Relaxed surfaces of TiAl5 (Cmmm)

Miller indices refer to the conventional cell with roughly a = 3.9 Å, b = 12.3 Å, c = 3.9 Å. A slab's termination, or an adsorbate's site, needn't be the most stable one. Unless it was free, the lattice is the bulk crystal's, which may come from another functional.

A (010) slab (15 Al and 3 Ti atoms), relaxed in r2SCAN:
18
Lattice="3.8707 0 0 0 3.9273 0 0 0 31.329" pbc="T T F"
Al 1.935 0 7.409
Al 0 1.964 7.402
Al 1.935 1.964 9.423
Ti 0 0 9.465
Al 0 1.964 11.449
Al 1.935 0 11.522
Al 1.935 1.964 13.583
Al 0 0 13.656
Al 1.935 0 15.664
Ti 0 1.964 15.664
Al 0 0 17.673
Al 1.935 1.964 17.745
Al 1.935 0 19.807
Al 0 1.964 19.88
Ti 0 0 21.864
Al 1.935 1.964 21.906
Al 1.935 0 23.92
Al 0 1.964 23.927

A (151) slab (30 Al and 6 Ti atoms), relaxed in r2SCAN:
36
Lattice="5.5142 0 0 1.4785 9.2892 0 0 0 25.1893" pbc="T T F"
Al 2.849 9.281 7.375
Al 5.592 9.277 7.381
Al 5.516 2.261 7.883
Ti 2.774 2.226 8.229
Al 4.152 4.612 8.517
Al 1.431 4.617 8.609
Al 2.796 6.999 9.126
Al 5.543 6.956 9.082
Al 2.714 0.031 9.81
Ti 5.46 0.044 9.866
Al 1.352 2.451 10.456
Al 4.149 2.463 10.525
Al 2.785 4.896 11.073
Al 5.555 4.883 11.071
Al 1.412 7.236 11.618
Ti 4.174 7.224 11.662
Al 4.092 0.299 12.249
Al 1.321 0.366 12.275
Al 2.795 2.787 12.914
Al 5.538 2.854 12.94
Ti 1.421 5.218 13.527
Al 4.182 5.207 13.571
Al 2.809 7.546 14.116
Al 5.553 7.559 14.118
Al 2.763 0.702 14.733
Al 5.481 0.691 14.665
Ti 4.17 3.109 15.323
Al 1.402 3.122 15.379
Al 2.798 5.443 16.064
Al 5.565 5.487 16.107
Al 4.163 7.825 16.58
Al 1.442 7.83 16.672
Ti 1.342 0.927 16.961
Al 4.114 0.892 17.306
Al 2.745 3.161 17.814
Al 5.517 3.165 17.808

A (021) slab (50 Al and 10 Ti atoms), relaxed in r2SCAN:
60
Lattice="7.5913 0 0 2.0317 7.5872 0 0 0 31.1377" pbc="T T F"
Al 6.931 2.214 7.502
Al 1.97 1.542 7.936
Al 2.986 5.262 7.913
Al 4.679 0.881 8.337
Al 5.637 4.493 8.347
Ti 7.456 0.048 9.102
Ti 8.452 3.829 9.115
Al 4.558 6.909 9.39
Al 3.533 3.124 9.506
Al 7.271 6.192 9.792
Al 6.27 2.384 10.118
Al 2.417 5.455 10.636
Al 1.413 1.654 10.663
Al 4.054 0.94 11.154
Al 5.073 4.751 11.151
Al 6.8 0.187 11.759
Al 7.828 4.028 11.776
Ti 2.931 3.281 12.335
Ti 3.972 7.068 12.287
Al 5.63 2.558 12.847
Al 6.654 6.35 12.816
Al 0.788 1.814 13.374
Al 1.824 5.619 13.368
Al 3.447 1.104 13.924
Al 4.471 4.908 13.924
Al 6.085 0.398 14.494
Al 7.1 4.2 14.496
Al 2.261 3.462 15.038
Al 3.282 7.253 15.034
Ti 4.963 2.737 15.569
Ti 5.979 6.53 15.569
Al 7.666 2.012 16.1
Al 8.676 5.807 16.104
Al 2.827 1.273 16.642
Al 3.842 5.075 16.644
Al 5.455 0.565 17.213
Al 6.479 4.369 17.214
Al 1.547 3.659 17.763
Al 2.543 7.442 17.77
Al 4.296 2.915 18.291
Al 5.304 6.71 18.322
Ti 6.995 2.192 18.803
Ti 7.986 5.992 18.851
Al 2.099 1.445 19.362
Al 3.127 5.286 19.378
Al 4.854 0.722 19.987
Al 5.872 4.533 19.984
Al 7.509 0.019 20.501
Al 8.514 3.819 20.474
Al 3.656 3.089 21.02
Al 4.687 6.868 21.346
Al 6.393 2.349 21.631
Al 7.4 6.151 21.748
Ti 1.474 1.645 22.022
Ti 2.47 5.426 22.036
Al 4.289 0.98 22.791
Al 5.248 4.592 22.801
Al 6.94 0.211 23.225
Al 7.956 3.932 23.201
Al 2.996 3.259 23.636
